Relaxed structures from a DFT study of interstitial La in Al2La (Fd-3m)

They can include metastable forms and reference structures, such as a clean host or a free molecule. Learned potentials proposed many of the starting structures, and made any amorphous part.

A periodic cell (Al64La33), relaxed in r2SCAN:
97
Lattice="8.1341 8.1341 8.1341 -8.1341 8.1341 8.1341 8.1341 -8.1341 8.1341" pbc="T T T"
Al 0.975 0.991 1.012
Al 3.005 0.956 3.007
Al 0.744 2.94 2.961
La 3.315 3.99 4.012
Al 3.063 -1.005 5.072
Al -1.054 3.045 5.104
Al 0.792 5.168 5.189
La 6.102 -2.012 6.101
La 2.043 2.033 6.1
La -2.118 6.113 6.134
La 5.92 6.425 6.447
Al 7.125 -7.037 7.149
Al 5.073 -5.064 7.114
Al 3.072 -3.05 7.082
Al 1.053 -0.999 7.077
Al -0.986 1.047 7.091
Al -3.017 3.073 7.149
Al 5.105 3.015 7.173
Al 2.988 5.111 7.16
Al 0.958 7.136 7.157
Al 7.168 0.887 7.267
La 8.138 -4.075 8.14
La 8.094 4.062 8.114
La -4.088 8.117 8.138
La 4.084 -0.016 8.155
La -0.016 4.071 8.17
La 4.014 8.168 8.189
Al 5.122 -3.067 9.137
Al 1.044 1.051 9.143
Al 7.148 -1.064 9.203
Al 9.178 0.988 9.206
Al 3.051 3.056 9.163
Al -3.066 5.074 9.172
Al 5.051 5.069 9.229
Al -1.055 7.116 9.162
Al 0.994 9.152 9.173
Al 7.125 7.128 9.252
La 2.246 -1.931 10.061
La 10.177 -2.055 10.188
La -2.028 2.05 10.158
La 6.106 2.003 10.205
La 2.009 6.099 10.203
La 10.149 6.084 10.153
La -2.069 10.136 10.157
La 6.018 10.138 10.159
Al 7.08 -3.052 11.2
Al 5.117 -1.006 11.228
Al 3.047 1.034 11.212
Al 11.185 1.008 11.211
Al 1.014 3.037 11.2
Al 9.148 3.045 11.192
Al -1.038 5.058 11.192
Al 7.11 5.069 11.211
Al -3.07 7.115 11.19
Al 5.073 7.093 11.225
Al 3.041 9.124 11.224
Al 1.011 11.185 11.206
La 8.118 0.015 12.226
La 4.061 4.05 12.226
La 12.195 4.07 12.205
La 0.036 8.007 12.161
La 8.138 8.118 12.214
La 4.051 12.194 12.215
La -2.173 12.572 12.594
Al 3.012 -1.032 13.219
Al 5.069 1.016 13.229
Al 13.185 1.073 13.225
Al 7.096 3.037 13.213
Al -1.024 3.056 13.225
Al 1.025 5.049 13.24
Al 9.159 5.085 13.204
Al 3.072 7.06 13.239
Al 5.122 9.116 13.222
Al -3.021 9.246 13.225
Al 0.979 13.184 13.206
Al 11.122 -0.995 13.266
Al -0.488 10.638 13.475
La 2.015 1.998 14.239
La 10.143 2.048 14.254
La 6.102 6.08 14.277
La 2.247 10.039 14.358
Al 7.079 1.007 15.271
Al 5.064 3.035 15.271
Al 3.063 5.051 15.284
Al 1.053 7.056 15.29
Al 3.012 13.198 15.257
Al 0.991 15.251 15.272
La 8.17 4.006 16.163
La 4.084 8.134 16.273
Al 3.005 2.986 17.246
Al 7.168 7.246 17.176
Al 11.175 3.068 17.279
Al 3.047 11.191 17.323
Al 5.114 5.069 17.401
Al 7.645 5.32 18.793
Al 5.105 7.152 19.305
La 8.094 8.093 20.352

A periodic cell (Al64La33), relaxed in r2SCAN:
97
Lattice="8.1341 8.1341 8.1341 -8.1341 8.1341 8.1341 8.1341 -8.1341 8.1341" pbc="T T T"
Al 3.004 0.955 3.004
Al 0.975 2.985 3.004
La -4.046 4.049 4.06
Al 3.054 -1.02 5.063
Al 5.088 1.111 5.113
Al -1 3.034 5.063
Al 1.13 5.068 5.112
La 4.456 4.437 5.959
La 6.098 -2.013 6.101
La 2.02 2.001 6.064
La -1.994 6.079 6.101
Al 5.088 -5.08 7.109
Al 1.026 -1.019 7.078
Al -1 1.006 7.078
Al -5.06 5.068 7.109
Al 5.338 2.504 7.646
Al 2.523 5.319 7.644
La 8.137 -4.076 8.137
La -4.056 8.117 8.137
La 4.081 8.092 8.094
La 4.025 -0.127 8.169
La -0.108 4.006 8.169
Al 1.036 1.017 9.128
Al 3.068 3.049 9.144
Al 5.069 5.049 9.112
Al 7.135 7.115 9.124
Al 5.103 -3.086 9.158
Al 7.154 -1.079 9.186
Al -3.067 5.084 9.158
Al -1.06 7.134 9.186
La 2.066 -2.036 10.142
La -2.017 2.047 10.142
La 6.102 10.131 10.148
La -2.037 10.166 10.176
La 6.222 1.904 10.38
La 1.924 6.202 10.38
Al 7.12 5.063 11.145
Al 5.082 7.101 11.145
Al 7.147 -3.085 11.196
Al 5.102 -1.075 11.205
Al 3.087 0.989 11.174
Al 1.008 3.067 11.174
Al 9.187 3.055 11.181
Al -1.055 5.083 11.205
Al -3.065 7.128 11.196
Al 3.075 9.167 11.181
La 0.052 0.032 12.148
La 8.136 -0.001 12.217
La -4.066 4.069 12.194
La 4.078 4.059 12.184
La 0.018 8.117 12.217
La 8.136 8.116 12.179
Al 3.088 -1.042 13.206
Al 11.167 -0.983 13.238
Al -1.023 3.068 13.206
Al 9.169 5.073 13.202
Al 5.092 9.15 13.202
Al -0.964 11.148 13.237
Al 5.085 0.981 13.256
Al 7.147 3.072 13.25
Al 1 5.066 13.255
Al 3.091 7.128 13.25
La 6.131 6.112 14.15
La 2.023 2.003 14.151
La 10.155 2.049 14.239
La 2.068 10.136 14.239
Al 5.101 3.044 15.213
Al 3.063 5.082 15.213
Al 11.19 5.057 15.229
Al 5.076 11.17 15.229
Al 1.115 -1.007 15.258
Al 9.039 -0.889 15.302
Al 7.089 1.047 15.281
Al -0.988 1.096 15.258
Al 1.066 7.07 15.281
Al -0.87 9.02 15.302
La -0.023 12.196 16.228
La 8.168 4.07 16.251
La 4.089 8.148 16.251
Al 2.958 2.939 17.011
Al 5.187 5.167 17.059
Al 1.009 0.99 17.242
Al 7.155 7.136 17.226
Al 9.141 1.05 17.311
Al 11.198 3.036 17.281
Al 1.069 9.121 17.311
Al 3.055 11.178 17.281
La 2.051 6.078 18.31
La 2.017 14.217 18.282
Al 9.16 3.055 19.318
Al 7.157 5.11 19.255
Al 5.129 7.138 19.256
Al 3.075 9.141 19.318
La 4.01 3.989 19.581
Al 9.226 5.069 21.318
Al 5.088 9.206 21.318
La 6.443 6.424 22.187

A periodic cell (Al64La33), relaxed in r2SCAN:
97
Lattice="8.1341 8.1341 8.1341 -8.1341 8.1341 8.1341 8.1341 -8.1341 8.1341" pbc="T T T"
La 0.014 0.004 4.038
Al -1.025 3.033 5.019
Al 5.041 1 5.11
Al 2.913 -1.063 5.205
La 2.01 2.021 6.092
Al 7.1 -7.097 7.109
Al 5.082 -5.076 7.127
Al -3.04 3.064 7.082
Al 5.082 3.054 7.1
Al -5.09 5.111 7.111
Al 3.077 5.062 7.081
Al 7.095 1.054 7.166
La 0.096 3.858 7.997
La 4.029 0 8.143
La 8.125 4.096 8.141
Al -0.788 6.591 8.598
Al 5.071 -3.043 9.13
Al 7.095 -1.005 9.148
Al 3.061 3.058 9.149
Al -3.058 5.095 9.144
Al 5.063 5.092 9.138
Al 7.084 7.144 9.13
Al 1.021 0.988 9.166
Al 9.119 1.033 9.162
La 6.096 -6.09 10.142
La 10.034 6.07 10.1
La 2.041 -2.012 10.164
La 10.145 -2.032 10.152
La 6.076 2.044 10.163
La -2.048 2.055 10.153
La 1.985 6.145 10.155
La -1.669 8.28 10.528
Al 9.155 -5.091 11.143
Al 7.111 -3.054 11.142
Al -1.058 5.127 11.143
Al 5.063 -0.99 11.151
Al 3.043 1.037 11.167
Al 11.142 0.984 11.16
Al 9.087 3.033 11.177
Al 0.994 3.093 11.157
Al 7.075 5.08 11.178
Al 5.082 7.13 11.162
Al -4.996 9.127 11.162
Al 3.099 9.188 11.162
Al -3.602 6.596 11.413
La 4.074 -4.038 12.192
La 8.106 0.004 12.215
La 0.005 0.089 12.206
La 4.024 4.091 12.176
La 12.066 3.86 12.295
La 0.316 8.319 12.518
Al 9.161 -3.081 13.149
Al 3.033 -0.974 13.209
Al 11.208 -1.042 13.163
Al 5.061 1.041 13.208
Al 7.077 3.043 13.222
Al -1.044 3.094 13.195
Al 1.008 5.115 13.209
Al 9.082 5.053 13.228
Al 3.123 7.114 13.22
Al 5.096 9.167 13.186
Al -0.997 11.251 13.231
La 6.032 -2.064 14.1
La 14.231 -2.012 14.242
La 10.159 2.021 14.211
La 2.009 2.06 14.21
La -2.046 6.145 14.186
La 6.085 6.102 14.211
La 2.06 10.225 14.26
Al 9.272 -1.063 15.114
Al 1.008 -0.974 15.234
Al 5.012 3.1 15.183
Al 3.017 5.131 15.217
Al 7.093 9.117 15.208
Al 7.096 0.991 15.338
Al 11.148 5.062 15.278
Al 1.02 7.114 15.324
Al 9.096 7.091 15.275
La 4.028 0.04 16.229
La 12.21 0 16.229
La -0.024 4.091 16.225
La 4.03 8.222 16.231
La 8.105 4.062 16.26
Al 9.179 1.001 17.242
Al 2.982 3.1 17.212
Al 4.966 5.362 17.167
Al 1.007 1.042 17.262
Al 11.168 3.055 17.283
Al 7.109 7.16 17.272
Al 3.016 11.199 17.295
La 6.016 2.792 18.218
Al 9.165 3.117 19.338
Al 5.071 7.16 19.31
Al 7.194 5.314 19.395
La 4.059 4.063 20.307
Al 9.163 5.147 21.363
Al 5.099 9.123 21.355

A periodic cell (Al64La33), relaxed in r2SCAN:
97
Lattice="8.1341 8.1341 8.1341 -8.1341 8.1341 8.1341 8.1341 -8.1341 8.1341" pbc="T T T"
Al 3.007 1.003 3.064
Al -1.031 3.06 5.045
Al 2.913 -1.06 5.193
La 2.026 2.024 6.096
La 6.153 -2.062 6.206
Al 5.109 3.045 7.085
Al -3.038 3.096 7.112
Al -5.091 5.117 7.097
Al 3.103 5.055 7.078
La 0.121 3.861 8.01
La 8.112 -4.035 8.114
La 4.08 0.006 8.092
Al -0.48 6.595 8.894
Al 9.087 -7.077 9.144
Al 1.044 0.985 9.147
Al 3.099 3.035 9.13
Al 5.111 5.083 9.129
Al 7.104 7.132 9.144
Al 0.914 9.128 9.144
Al 5.075 -3.051 9.165
Al 7.122 -0.988 9.156
Al -3.025 5.129 9.163
La -2.413 8.281 9.776
La 10.144 -2.01 10.143
La 6.11 2.046 10.143
La 6.089 -6.088 10.164
La 2.041 -2.03 10.155
La -2.034 2.057 10.154
La -6.068 6.147 10.151
La 2.152 6.072 10.207
Al 3.067 1.035 11.144
Al 1.036 3.067 11.145
Al 9.152 -5.077 11.157
Al 7.114 -3.04 11.177
Al 5.09 -1.002 11.158
Al 9.125 3.06 11.157
Al -1.025 5.097 11.163
Al 7.123 5.094 11.168
Al 5.102 7.146 11.176
Al 3.044 9.178 11.178
Al -3.295 6.596 11.709
La 4.076 -4.041 12.216
La 8.157 0.002 12.164
La 0.021 0.09 12.209
La 4.06 4.099 12.165
La 8.11 8.136 12.211
La 0.023 8.177 12.212
La 12.091 3.861 12.309
Al 3.032 -1.017 13.117
Al 5.09 1.057 13.14
Al -3.044 9.128 13.102
Al 9.171 -3.07 13.163
Al 11.223 -1.04 13.166
Al 13.227 0.985 13.232
Al -1.043 3.067 13.224
Al 7.103 3.057 13.206
Al 1.007 5.113 13.196
Al 9.109 5.064 13.225
Al 3.043 7.163 13.206
Al 5.086 9.173 13.197
Al -0.96 11.236 13.257
La 10.176 2.023 14.214
La 1.992 2.093 14.18
La 6.089 6.124 14.198
La 2.042 10.196 14.23
La 6.097 -1.987 14.255
Al 9.273 -1.061 15.102
Al 7.144 1.003 15.196
Al 5.048 3.12 15.209
Al 3.023 5.15 15.211
Al 1.018 7.163 15.232
Al 7.087 9.125 15.219
Al -1.01 9.178 15.232
Al 15.224 1.035 15.255
Al 13.21 3.035 15.287
Al 11.159 5.055 15.291
Al 9.112 7.094 15.277
La 3.735 0.188 15.923
La 4.046 8.225 16.235
La 12.172 0.006 16.268
La 8.127 4.065 16.268
La 0.027 12.227 16.264
Al 3.021 3.12 17.236
Al 4.991 5.316 17.18
Al 11.165 3.045 17.297
Al 7.114 7.162 17.265
Al 1.009 9.173 17.274
Al 3.058 11.23 17.284
La 6.169 2.793 18.356
Al 5.077 7.162 19.303
Al 3.031 9.125 19.275
Al 9.203 3.102 19.362
Al 7.22 5.364 19.408
La 4.08 4.065 20.315
Al 9.169 5.133 21.357
La 6.1 6.104 22.364
Al 9.063 7.117 23.354

A periodic cell (Al64La33), relaxed in r2SCAN:
97
Lattice="8.1341 8.1341 8.1341 -8.1341 8.1341 8.1341 8.1341 -8.1341 8.1341" pbc="T T T"
La -1.964 2.015 2.051
La 0.007 0.011 4.055
Al 3.078 -0.996 5.063
Al -1.016 3.055 5.088
Al 1.005 5.072 5.106
Al 5.061 1.001 5.169
La 2.038 2.045 6.07
Al 3.308 -2.946 7.012
Al 5.107 -5.088 7.117
Al 1.047 -0.962 7.058
Al -1.012 1.013 7.107
Al 7.114 1.036 7.142
Al -3.043 3.071 7.109
Al 5.077 3.059 7.127
Al 3.039 5.083 7.109
Al 1.002 7.121 7.128
La 4.049 0.01 8.131
La -0.009 4.058 8.122
La 8.126 4.079 8.142
La 4.069 8.114 8.143
Al 7.064 -0.987 9.139
Al 0.99 1 9.123
Al 3.028 3.044 9.12
Al -3.057 5.073 9.141
Al 5.091 5.092 9.129
Al -0.998 7.056 9.142
Al 7.118 7.112 9.146
Al 5.107 -3.051 9.154
Al 9.114 1.068 9.156
Al 1.065 9.124 9.183
La 6.085 2.049 10.194
La -6.096 6.131 10.155
La 2.044 6.081 10.171
La 9.94 -1.91 10.275
La -1.867 9.838 10.497
Al 5.039 -1.053 11.142
Al 3 0.994 11.128
Al 0.981 3.045 11.132
Al 9.175 -5.069 11.174
Al 7.069 -3.078 11.2
Al 11.134 1.072 11.207
Al 9.124 3.078 11.201
Al -1.02 5.059 11.165
Al 7.123 5.093 11.187
Al -3.073 7.032 11.2
Al 5.108 7.121 11.188
Al -5.072 9.146 11.188
Al 3.095 9.127 11.208
Al 1.065 11.152 11.211
La 4.017 4.122 12.079
La 8.103 -0.005 12.19
La 12.183 4.069 12.19
La 0.039 8.095 12.239
La 4.069 12.192 12.221
Al 5.019 0.882 13.092
Al 3.009 -1.057 13.194
Al -1.07 3.061 13.188
Al 1.012 5.06 13.196
Al 9.181 5.143 13.162
Al 3.059 7.11 13.224
Al 5.108 9.147 13.213
Al 1.002 13.206 13.214
Al 11.143 -0.994 13.257
Al 13.173 1.058 13.253
Al 7.073 3.059 13.318
Al -0.998 11.193 13.279
La 1.806 1.925 14.111
La 6.081 -2.055 14.209
La 10.144 2.049 14.239
La -1.965 6.124 14.211
La 6.122 6.126 14.208
La 14.216 -2.008 14.256
La 2.044 10.163 14.254
Al 4.54 2.809 14.709
Al 7.082 0.977 15.222
Al 15.204 1 15.279
Al 3.042 5.078 15.256
Al 1.012 7.138 15.274
Al 3.039 13.226 15.251
Al 1.006 15.228 15.262
La 8.87 4.138 16.197
La 4.017 8.256 16.212
La 4.092 0.036 16.268
La 0.001 4.069 16.266
La 6.223 3.69 16.644
Al 1.041 1.027 17.27
Al 3.073 3.078 17.256
Al 7.073 7.017 17.276
Al 3.028 11.214 17.291
Al 11.394 2.961 17.374
Al 4.54 5.625 17.526
La 10.145 6.096 18.286
La 6.085 10.141 18.286
Al 7.082 5.113 19.357
Al 5.019 7.242 19.452
La 4.092 4.066 20.299
La 8.103 8.145 20.34

A periodic cell (Al64La33), relaxed in r2SCAN:
97
Lattice="8.1341 8.1341 8.1341 -8.1341 8.1341 8.1341 8.1341 -8.1341 8.1341" pbc="T T T"
Al 0.932 1.017 1.038
Al 0.998 3.03 3.038
Al 3.001 0.976 3.102
Al 1.017 5.036 5.046
Al 3.003 -1.05 5.132
Al -1.04 3.05 5.076
Al 4.971 0.919 5.298
La 6.069 -2.063 6.106
La 1.99 2.016 6.106
La -2.057 6.127 6.129
Al 7.094 1.004 7.144
Al 5.057 3.042 7.143
Al 3.069 5.04 7.075
Al 1.118 6.975 7.055
La 8.089 -4.05 8.118
La 0.003 4.037 8.119
La 4.026 -0.026 8.207
La 8.136 4.083 8.205
La -4.42 7.795 8.306
Al 7.067 -1.041 9.106
Al 3.011 3.014 9.106
Al 5.072 5.105 9.101
Al -1.012 7.07 9.119
Al 5.065 -3.064 9.155
Al 0.989 1.013 9.155
Al -3.064 5.013 9.173
Al 7.07 7.128 9.151
La 10.14 -2.031 10.14
La 2.021 6.088 10.14
La 6.08 2.027 10.172
La 10.108 6.055 10.208
La -1.982 10.225 10.909
Al 7.083 -3.082 11.176
Al 5.075 -1.015 11.212
Al 3.038 1.023 11.212
Al 0.971 3.03 11.177
Al 9.15 3.019 11.182
Al -1.051 5.079 11.174
Al 7.072 5.097 11.182
Al -3.105 7.081 11.237
Al 5.056 7.16 11.151
Al 3.011 9.17 11.161
La 8.234 -0.116 11.977
La 3.937 4.182 11.977
La 4.056 -4.045 12.209
La 0.008 0.003 12.209
La 12.174 4.038 12.215
La -0.027 8.141 12.182
La 8.091 8.122 12.215
Al 3.023 -1.029 13.233
Al 11.217 -1.049 13.171
Al 5.089 1.036 13.245
Al -1.032 3.041 13.21
Al 7.089 3.037 13.213
Al 0.955 5.098 13.18
Al 9.122 5.069 13.229
Al 3.005 7.165 13.171
Al 5.055 9.172 13.199
Al 1.015 13.23 13.249
Al -0.935 11.281 13.479
La 14.214 -2.031 14.22
La 10.266 2.08 14.188
La 6.133 6.214 14.188
La 2.021 10.162 14.22
La 2.046 2.024 14.263
Al 7.634 0.767 14.711
Al 4.821 3.582 14.711
Al 15.218 1.017 15.248
Al 2.894 5.199 15.19
Al 0.958 7.151 15.21
Al 5.07 11.165 15.248
Al 3.012 13.124 15.232
Al 0.908 15.227 15.232
Al 13.216 3.049 15.262
Al 11.158 5.08 15.279
Al 9.132 7.105 15.279
Al 7.103 9.164 15.262
La 12.151 0.007 16.256
La 8.137 4.085 16.292
La 4.06 8.098 16.256
La 5.699 1.649 16.397
Al 9.028 1.018 17.244
Al 5.07 4.975 17.244
Al 1.024 9.154 17.235
Al 2.986 3.071 17.252
Al 11.158 3.051 17.294
Al 7.104 7.105 17.294
Al 3.047 11.151 17.285
La 14.204 2.037 18.297
La 10.156 6.104 18.312
La 6.09 10.15 18.297
Al 5.089 7.091 19.295
Al 3.079 9.137 19.285
Al 9.184 3.101 19.352
Al 7.154 5.129 19.352
La 4.061 4.053 20.313
Al 5.091 9.136 21.333

A periodic cell (Al64La33), relaxed in r2SCAN:
97
Lattice="8.1341 8.1341 8.1341 -8.1341 8.1341 8.1341 8.1341 -8.1341 8.1341" pbc="T T T"
La 0.016 0.023 4.036
Al -1.048 3.066 5.03
Al 2.915 -1.143 5.103
Al 4.532 0.783 5.58
La 1.901 2.097 6.104
Al 5.074 -5.068 7.082
Al 5.078 3.053 7.079
Al -5.055 5.115 7.112
Al 3.046 5.085 7.063
La -0.007 4.055 8.077
La 3.933 -0.1 8.315
La 8.231 4.198 8.315
Al 5.085 -3.065 9.116
Al 7.092 -0.999 9.08
Al 0.954 1.019 9.141
Al 3.018 3.035 9.109
Al -3.05 5.095 9.119
Al 5.096 5.113 9.109
Al -0.995 7.098 9.056
Al 7.112 7.177 9.14
La 6.098 -6.081 10.129
La 6.088 2.043 10.119
La 2.061 6.07 10.083
La 2.027 -2.015 10.152
La 10.146 6.104 10.152
Al 9.144 -5.066 11.132
Al 7.102 -3.048 11.137
Al 0.987 3.033 11.141
Al -1.036 5.03 11.119
Al 5.098 7.144 11.141
Al 3.101 9.168 11.119
Al 5.101 -1.025 11.185
Al 3.01 1.036 11.191
Al 9.157 3.03 11.185
Al 7.095 5.121 11.191
Al -3.09 7.085 11.173
Al -4.994 9.168 11.182
La 0.319 7.812 11.988
La -1.668 9.799 12.029
La 8.141 -0.01 12.085
La 4.032 4.099 12.086
La 4.078 -4.034 12.174
La 12.165 4.053 12.174
Al 9.144 -3.038 13.148
Al 11.169 -1.013 13.148
Al 5.073 1.02 13.148
Al 7.111 3.058 13.148
Al 3.076 -0.967 13.216
Al -1.037 3.047 13.178
Al 1.022 5.006 13.194
Al 9.098 5.056 13.216
Al 3.125 7.109 13.194
Al 5.084 9.168 13.178
Al -0.786 11.733 13.714
La 6.099 -2.046 14.186
La 14.169 -1.905 14.238
La 2.012 2.044 14.206
La 10.177 2.032 14.186
La -2.044 6.144 14.163
La 6.087 6.119 14.206
La 1.987 10.175 14.163
Al 4.968 3.163 14.946
Al 7.196 0.935 14.994
Al 9.164 -1.033 15.161
Al -1.021 1.054 15.227
Al 3.019 5.112 15.177
Al 11.15 5.052 15.246
Al 1.01 7.121 15.193
Al -1.056 9.187 15.181
Al 7.077 9.152 15.227
Al 5.065 11.192 15.216
Al 1.029 -0.953 15.255
Al 9.084 7.102 15.255
La 4.061 0.024 16.245
La 12.21 0.004 16.211
La -0.022 4.105 16.217
La 8.107 4.07 16.245
La 4.026 8.153 16.217
Al 9.167 0.992 17.19
Al 2.984 3.117 17.208
Al 5.014 5.147 17.208
Al 0.996 9.173 17.214
Al 3.062 11.181 17.25
Al 1.023 1.052 17.265
Al 11.17 3.047 17.253
Al 7.079 7.108 17.265
La 6.019 2.112 17.517
La 2.011 6.12 18.249
La 6.078 10.167 18.264
Al 9.18 3.087 19.307
Al 7.098 4.991 19.317
Al 5.063 7.122 19.267
Al 3.045 9.163 19.271
La 4.03 4.101 20.268
La 8.108 8.115 20.304
Al 5.065 9.18 21.298
Al 9.274 5.216 21.371

A periodic cell (Al64La33), relaxed in r2SCAN:
97
Lattice="8.1341 8.1341 8.1341 -8.1341 8.1341 8.1341 8.1341 -8.1341 8.1341" pbc="T T T"
Al 1.044 3.045 3.06
La 0.005 0.002 4.064
Al 3.044 -1.007 5.074
Al -1.062 3.071 5.051
Al 4.544 1.262 5.618
La 1.809 2.146 6.219
Al 5.111 -5.075 7.117
Al 3.061 -3.039 7.106
Al 1.015 -0.989 7.135
Al 3.012 5.128 7.136
Al 5.021 3.188 7.237
La -0.029 4.061 8.124
La 8.105 4.076 8.14
La -4.039 8.139 8.165
La 4.02 -0.05 8.25
Al -3.113 4.964 9.013
Al 5.111 -3.05 9.142
Al 7.126 -1.022 9.143
Al 9.127 0.994 9.129
Al -1.049 7.091 9.105
Al 7.073 7.15 9.13
Al 0.983 1.027 9.197
Al 3.003 3.078 9.202
Al 5.042 5.124 9.188
Al -7.09 9.141 9.156
La 6.174 -6.078 10.145
La 6.088 2.023 10.136
La 9.944 5.982 10.055
La 10.175 -2.059 10.175
La 2.047 -2.009 10.159
La -2.046 2.065 10.178
La 2.012 6.11 10.179
Al -3.591 6.583 10.939
Al 3.264 9.246 11.089
Al 7.121 -3.041 11.184
Al 5.094 -1.02 11.2
Al 3.031 1.028 11.209
Al 11.165 0.992 11.173
Al 9.117 3.003 11.174
Al 0.993 3.072 11.207
Al 7.067 5.059 11.191
Al -1.058 5.189 11.188
Al 5.11 7.122 11.176
Al -5.056 9.127 11.208
La -1.902 8.515 11.82
La 4.072 -4.042 12.187
La -0.006 0.013 12.209
La 8.129 -0.007 12.188
La 4.052 4.061 12.199
La -4.039 12.17 12.196
La 12.154 3.951 12.251
La 0.744 8.068 12.268
Al 9.142 -3.023 13.202
Al 3.042 -1.012 13.221
Al 11.176 -1.02 13.213
Al 5.08 1.012 13.203
Al 7.117 3.036 13.188
Al -1.008 3.059 13.223
Al 9.149 5.066 13.19
Al 5.11 9.16 13.213
Al -1.049 11.229 13.243
Al 1.05 5.033 13.273
Al 3.313 7.016 13.319
La 6.084 -2.054 14.208
La 10.181 2.042 14.21
La 2.013 10.157 14.226
La 14.218 -2.007 14.255
La 2.041 2.027 14.26
La -2.01 6.08 14.255
La 6.172 6.081 14.254
Al -1.058 9.146 15.146
Al 1.008 -1.001 15.224
Al -1.013 1.017 15.242
Al 7.139 1.013 15.185
Al 5.065 3.071 15.161
Al 5.042 11.148 15.211
Al 3.012 13.2 15.207
Al 9.139 -1.001 15.25
Al 3.081 5.068 15.268
Al 1.05 7.063 15.302
Al 7.067 9.144 15.277
La 12.206 0.014 16.243
La 8.175 4.11 16.225
La 0.01 4.06 16.275
La 4.052 8.136 16.274
Al 9.201 1.054 17.254
Al 3.065 3.059 17.276
Al 11.232 3.08 17.256
Al 5.065 5.174 17.265
Al 7.117 7.147 17.299
Al 3.003 11.133 17.257
La 6.269 2.368 17.968
Al 9.202 3.082 19.281
Al 7.139 5.15 19.323
Al 5.08 7.133 19.323
Al 9.139 5.085 21.336
Al 5.094 9.135 21.355

A periodic cell (Al64La33), relaxed in r2SCAN:
97
Lattice="8.1341 8.1341 8.1341 -8.1341 8.1341 8.1341 8.1341 -8.1341 8.1341" pbc="T T T"
La 2.023 -2.011 2.032
Al 3.071 1.103 3.08
La 4.064 -4.045 4.073
La -0.003 0.016 4.074
Al 2.894 -1.116 5.123
Al 5.058 0.279 5.066
La 5.116 3.02 5.123
Al -1.033 3.067 5.076
La 2.026 2.071 6.072
La 6.172 -2.214 6.181
Al 3.071 5.063 7.041
Al -1.009 1.03 7.113
Al 7.057 1.078 7.066
Al -3.015 3.08 7.114
Al -5.061 5.115 7.141
Al 5.058 3.077 7.864
La 8.097 -4.051 8.105
La 4.011 -0.001 8.144
La -0.003 4.069 8.127
La 8.135 4.124 8.144
Al 9.134 -7.086 9.143
Al 7.049 -0.976 9.119
Al 9.11 1.086 9.119
Al -3.043 5.068 9.128
Al -1.007 7.117 9.127
Al 5.039 -3.049 9.171
Al 0.984 1.007 9.16
Al 7.127 7.15 9.16
Al 2.894 3.02 9.259
Al 5.114 5.24 9.259
La 10.022 -1.887 10.03
La -2.034 2.055 10.147
La 2.023 6.111 10.154
La 6.171 1.963 10.357
Al -3.02 7.018 11.037
Al 9.016 -5.089 11.138
Al 7.063 -3.024 11.167
Al 5.039 -1.028 11.192
Al 3.019 1.002 11.216
Al 11.158 1.072 11.167
Al 0.985 3.043 11.209
Al 9.162 3.096 11.192
Al -1.002 5.061 11.162
Al 7.132 5.115 11.216
Al 5.091 7.149 11.209
Al 3.073 9.136 11.162
La 11.69 -3.556 11.699
La 8.097 0.038 12.194
La 4.064 4.07 12.188
La 0.001 8.133 12.153
La 4.045 12.204 12.207
Al 9.016 -2.995 13.233
Al 3.066 -0.985 13.234
Al 11.129 -0.882 13.232
Al 13.201 1.033 13.21
Al -1.029 3.016 13.197
Al 1.028 5.085 13.182
Al 9.119 5.068 13.234
Al 3.05 7.106 13.182
Al 5.119 9.163 13.197
Al -0.278 11.21 13.201
Al 5.054 1.029 13.262
Al 7.105 3.08 13.262
La 6.079 -2.004 14.243
La 14.197 -2.028 14.206
La 2.004 2.034 14.222
La 10.138 2.055 14.243
La 6.1 6.13 14.222
La 2.214 10.096 14.315
Al 9.134 -1 15.229
Al 15.238 1.009 15.247
Al 13.188 3.015 15.248
Al 5.067 3.068 15.244
Al 3.024 5.11 15.206
Al 0.976 7.158 15.192
Al 1.017 -0.984 15.27
Al 7.104 1.03 15.268
Al 11.154 5.061 15.275
Al 9.118 7.117 15.27
La 4.051 8.172 16.24
La 4.065 0.016 16.274
La 12.2 0.004 16.261
La 8.118 4.069 16.274
Al 2.995 3.045 17.159
Al 5.089 5.139 17.16
Al 9.151 1.007 17.261
Al 11.2 3.043 17.262
Al 7.086 7.134 17.277
Al 3.05 11.23 17.305
La 14.213 2.034 18.281
La 6.063 2.071 18.304
La 10.146 6.111 18.3
Al 9.25 3.02 19.171
Al 7.032 5.063 19.348
Al 5.09 7.252 19.272
La 8.118 8.137 20.343
Al 9.25 5.24 21.391
